Relaxed point defects in PbS (Fm-3m)

Each is one defect in a periodic cell, named by the atoms that it adds and removes. Nearby atoms may have rearranged, and its site needn't be the most stable one. Unless it was free, the lattice is the bulk crystal's, which may come from another functional.

One interstitial H atom (HPb27S27, charge +1), relaxed in HSE06:
55
Lattice="8.9121 0 -8.9121 0 8.9121 -8.9121 8.9121 8.9121 0" pbc="T T T"
H 12.736 11.218 -15.734
Pb 8.905 5.96 -14.857
S 8.906 8.904 -14.858
S 11.892 11.793 -14.858
S 14.869 14.868 -14.836
Pb 14.858 17.805 -14.848
S 8.918 5.932 -11.888
Pb 5.946 5.971 -11.851
Pb 11.885 5.963 -11.879
S 5.942 8.922 -11.873
Pb 8.887 8.902 -11.86
S 11.885 8.907 -11.878
S 8.916 11.878 -11.889
S 14.861 11.889 -11.859
Pb 17.806 11.879 -11.87
S 11.89 14.845 -11.887
Pb 11.883 17.783 -11.866
Pb 5.979 11.885 -11.841
Pb 11.913 11.855 -11.731
Pb 8.863 11.882 -8.953
Pb 5.946 2.978 -8.919
S 8.889 2.975 -8.921
S 5.925 5.939 -8.897
Pb 2.962 5.974 -8.937
Pb 8.878 5.969 -8.92
S 11.865 5.955 -8.929
S 2.956 8.937 -8.914
Pb 5.91 8.94 -8.882
S 8.902 8.92 -8.914
Pb 11.872 8.891 -8.919
S 14.839 8.912 -8.9
S 5.905 11.878 -8.877
S 11.869 11.888 -8.922
S 8.903 14.85 -8.918
Pb 8.762 2.943 -5.977
Pb 11.913 6.034 -5.975
Pb 11.889 11.871 -5.953
S 5.95 2.978 -5.928
S 2.973 5.89 -5.942
S 8.917 5.93 -5.949
Pb 5.965 5.974 -5.935
Pb 2.915 8.744 -5.887
S 5.941 8.937 -5.927
Pb 8.89 8.871 -5.944
S 11.887 8.871 -5.95
Pb 6.168 11.938 -5.858
S 8.949 11.877 -5.947
S 2.975 2.97 -3.013
S 5.947 5.94 -2.961
Pb 8.916 5.941 -2.977
Pb 5.955 8.897 -2.96
S 8.914 8.912 -2.976
Pb 2.883 3.027 -0.24
Pb 5.946 5.948 -0.007
Pb 8.898 8.896 -0.017

One interstitial H atom (HPb27S27, charge -1), relaxed in HSE06:
55
Lattice="8.9121 0 -8.9121 0 8.9121 -8.9121 8.9121 8.9121 0" pbc="T T T"
Pb 11.888 8.92 -14.852
S 11.876 11.884 -14.895
Pb 5.953 8.917 -14.84
S 8.917 8.896 -14.836
Pb 8.929 11.873 -14.808
Pb 11.889 14.848 -14.835
S 14.858 14.834 -14.846
S 8.803 6.088 -11.985
S 11.892 8.811 -11.882
S 5.958 8.898 -11.876
Pb 8.932 8.944 -11.862
Pb 14.877 8.923 -11.865
Pb 5.986 11.875 -11.863
Pb 11.902 11.88 -11.879
S 14.896 11.887 -11.872
Pb 14.849 14.848 -11.874
Pb 8.918 14.861 -11.875
Pb 11.892 17.792 -11.873
Pb 11.821 5.846 -11.805
S 8.958 11.922 -11.836
S 11.844 14.78 -11.832
Pb 9.06 3.124 -11.734
H 10.401 4.338 -10.388
Pb 11.774 3.116 -9.02
Pb 8.992 5.843 -8.973
S 11.835 11.926 -8.955
Pb 2.977 5.95 -8.904
S 5.994 5.934 -8.906
S 8.91 8.811 -8.902
Pb 5.944 8.919 -8.906
Pb 11.883 8.941 -8.909
S 14.843 8.896 -8.909
S 2.948 8.958 -8.932
S 5.895 11.884 -8.917
Pb 8.915 11.88 -8.89
Pb 14.831 11.873 -8.902
Pb 5.959 14.848 -8.903
S 8.961 14.779 -8.946
Pb 8.92 17.791 -8.9
S 8.761 2.8 -8.756
S 12.001 6.087 -8.794
S 8.918 5.934 -5.978
Pb 11.892 11.872 -5.961
S 5.941 2.952 -5.939
S 2.974 5.934 -5.887
Pb 5.949 5.936 -5.933
S 5.945 8.894 -5.935
Pb 8.928 8.922 -5.917
S 11.884 8.895 -5.949
Pb 5.958 11.88 -5.923
S 8.92 11.886 -5.898
Pb 8.917 14.848 -5.944
S 3.127 2.801 -3.115
S 5.899 5.936 -2.962
S 8.943 8.951 -2.938
